Crystal record: V4Ir4Zn3Cu (I4mm)

This crystal was derived from VRuZn (P4/nmm; itself a constructed crystal) by replacing 25% of the Zn by Cu in an ordered pattern, then replacing Ru by Ir.

r2SCAN: meta-GGA DFT (VASP), gave the structure
PBEsol: plane-wave DFT (VASP), relaxed for itself
SevenNet-0: machine-learned potential, relaxed for itself
r2SCAN-L: meta-GGA DFT (VASP), at the r2SCAN geometry

Computing times, on virtual CPUs of a shared Intel Xeon server
Method | k-points | One run
r2SCAN (VASP) | 7×7×7 | not given
r2SCAN (GPAW) | 7×7×7 | 25 min on 8 CPUs
PBEsol (VASP) | 7×7×7 | not given
r2SCAN-L (VASP) | 7×7×7 | not given
SevenNet-0 | n/a | under 1 s on 1 CPU
One run is the wall time to compute the 12-atom cell from scratch, at fixed geometry with those k-points, plus any analysis of its bands, orbitals and charges, which differs between methods.

r2SCAN-L is an orbital-free form of r2SCAN, which takes the density's Laplacian in place of the kinetic energy density. The density of states is a broadened average over interpolated bands, and can be 20% or more from the value at the Fermi level itself.

data_V4Ir4Zn3Cu
_symmetry_space_group_name_H-M 'I4mm'
_symmetry_Int_Tables_number 107
_cell_length_a 4.203
_cell_length_b 4.203
_cell_length_c 18.276
_cell_angle_alpha 90
_cell_angle_beta 90
_cell_angle_gamma 90
loop_
_atom_site_label
_atom_site_fract_x
_atom_site_fract_y
_atom_site_fract_z
V1 0 0 0.7937
V2 0 0 0.2925
V3 0 0.5 0.208
Cu1 0 0 0.9639
Zn1 0 0 0.4585
Zn2 0 0.5 0.0379
Ir1 0 0 0.1298
Ir2 0 0 0.6293
Ir3 0 0.5 0.3702

Formation energy (eV/atom): r2SCAN gives −0.427, PBEsol gives −0.355, SevenNet-0 gives −0.370
Volume per atom (Å³): r2SCAN gives 13.45, PBEsol gives 13.23, SevenNet-0 gives 13.42
Bulk modulus (GPa): SevenNet-0 gives 196
Density of states within 0.4 eV of E_F (states/eV per atom): r2SCAN gives 0.37, PBEsol gives 0.42, r2SCAN-L gives 0.42

It has no band gap in r2SCAN, and the states at the Fermi level are mainly V d and Ir d.

At 0 K, SevenNet-0 finds no imaginary vibration in a supercell of 48 atoms.